Relaxed structures: monolayer ZrNCl on Ta(111)

The learned potential PET-MAD placed the sheet on the contact. DFT then relaxed the sheet and the contact's outer planes.

The sheet on a slab of the contact (Cl14N14Ta32Zr14), relaxed in r2SCAN+rVV10:
74
Lattice="-1.8018 9.3626 0 -7.2073 -6.2417 0 0 0 28.6828" pbc="T T F"
Ta -6.306 -3.641 7.047
Ta -2.703 -0.52 7.047
Ta -7.207 1.04 7.047
Ta -3.604 4.161 7.047
Ta -3.604 -3.121 7.725
Ta 0 0 7.725
Ta -4.505 1.56 7.725
Ta -0.901 4.681 7.725
Ta -5.405 -1.04 8.501
Ta -1.802 2.081 8.501
Ta -6.306 3.641 8.501
Ta -2.703 6.762 8.501
Ta -6.306 -3.641 9.576
Ta -2.703 -0.52 9.576
Ta -7.207 1.04 9.576
Ta -3.604 4.161 9.576
Ta -3.604 -3.121 10.414
Ta 0 0 10.414
Ta -4.505 1.56 10.414
Ta -0.901 4.681 10.414
Ta -5.405 -1.04 11.431
Ta -1.802 2.081 11.431
Ta -6.306 3.641 11.431
Ta -2.703 6.762 11.431
Ta -6.303 -3.627 12.24
Ta -2.717 -0.524 12.237
Ta -7.198 1.031 12.238
Ta -3.604 4.161 12.19
Ta -0.003 0.002 12.966
Ta -4.555 1.608 13.039
Ta -0.921 4.617 13.039
Ta -5.336 6.258 13.039
Cl -5.359 -3.146 15.235
Cl -7.279 -0.047 15.238
Cl -3.635 0.069 15.24
Cl -5.367 3.012 15.339
Cl -1.758 3.225 15.338
Cl -3.745 6.243 15.338
Cl -0.021 -0.002 15.425
Zr -7.223 -4.149 17.315
Zr -5.426 -1.042 17.296
Zr -1.836 -1.043 17.316
Zr -7.218 2.068 17.315
Zr -3.631 2.082 17.3
Zr -5.42 5.205 17.299
Zr -1.82 5.192 17.3
N -1.822 1.052 17.65
N -7.216 4.154 17.649
N -1.833 7.273 17.649
N -7.212 -2.078 17.663
N -3.635 -2.071 17.662
N -5.43 1.024 17.663
N -3.624 4.16 17.671
N -7.224 -4.16 19.425
N -5.426 -1.042 19.43
N -1.826 -1.04 19.425
N -7.227 2.075 19.425
N -3.629 2.076 19.427
N -5.427 5.206 19.426
N -1.817 5.198 19.427
Zr -7.224 -2.078 19.869
Zr -3.63 -2.08 19.869
Zr -5.424 1.033 19.869
Zr -1.823 1.043 19.86
Zr -7.224 4.159 19.86
Zr -3.624 4.16 19.863
Zr -1.825 7.278 19.86
Cl -5.428 -3.125 21.675
Cl -7.229 0.002 21.675
Cl -3.621 -0.002 21.675
Cl -0.02 -0.001 21.666
Cl -5.429 3.122 21.67
Cl -1.822 3.116 21.67
Cl -3.621 6.242 21.67

The sheet on a slab of the contact (Cl14N14Ta36Zr14), relaxed in r2SCAN+rVV10:
78
Lattice="-1.8018 9.3626 0 -7.2073 -6.2417 0 0 0 29.6341" pbc="T T F"
Ta -5.405 -1.04 7.006
Ta -1.802 2.081 7.006
Ta -6.306 3.641 7.006
Ta -2.703 6.762 7.006
Ta -6.306 -3.641 7.759
Ta -2.703 -0.52 7.759
Ta -7.207 1.04 7.759
Ta -3.604 4.161 7.759
Ta -3.604 -3.121 8.454
Ta 0 0 8.454
Ta -4.505 1.56 8.454
Ta -0.901 4.681 8.454
Ta -5.405 -1.04 9.562
Ta -1.802 2.081 9.562
Ta -6.306 3.641 9.562
Ta -2.703 6.762 9.562
Ta -6.306 -3.641 10.426
Ta -2.703 -0.52 10.426
Ta -7.207 1.04 10.426
Ta -3.604 4.161 10.426
Ta -3.604 -3.121 11.31
Ta 0 0 11.31
Ta -4.505 1.56 11.31
Ta -0.901 4.681 11.31
Ta -5.405 -1.04 12.373
Ta -1.802 2.081 12.373
Ta -6.306 3.641 12.373
Ta -2.703 6.762 12.373
Ta -6.307 -3.641 13.063
Ta -2.687 -0.519 13.096
Ta -7.214 1.026 13.096
Ta -3.612 4.175 13.098
Ta -3.626 -3.135 13.945
Ta -8.081 -1.572 13.946
Ta -0.004 0.024 13.946
Ta -4.506 1.561 13.887
Cl -2.768 -1.621 16.249
Cl -2.648 4.666 16.249
Cl -6.435 -1.555 16.297
Cl -0.872 1.458 16.299
Cl -8.151 1.628 16.25
Cl -6.262 4.769 16.299
Cl -4.524 1.557 16.369
Zr -4.52 -2.611 18.249
Zr -8.134 3.64 18.249
Zr -0.915 3.644 18.248
Zr -2.721 6.759 18.249
Zr -6.34 0.516 18.265
Zr -2.712 0.505 18.264
Zr -4.517 3.652 18.264
N -6.325 -3.644 18.626
N -8.135 -0.513 18.63
N -4.535 -0.527 18.61
N -0.924 -0.535 18.631
N -6.322 2.61 18.611
N -2.712 2.589 18.611
N -4.51 5.721 18.631
N -4.519 -2.606 20.38
N -6.325 0.521 20.381
N -2.724 0.514 20.381
N -8.131 3.636 20.38
N -4.519 3.637 20.381
N -0.919 3.643 20.38
N -2.721 6.759 20.389
Zr -6.325 -3.644 20.819
Zr -8.13 -0.521 20.828
Zr -4.526 -0.527 20.818
Zr -0.919 -0.528 20.828
Zr -6.326 2.603 20.818
Zr -2.716 2.597 20.818
Zr -4.519 5.721 20.828
Cl -6.322 -1.562 22.628
Cl -2.724 -1.561 22.633
Cl -8.123 1.559 22.633
Cl -4.523 1.557 22.625
Cl -0.922 1.559 22.627
Cl -6.325 4.675 22.628
Cl -2.722 4.674 22.633
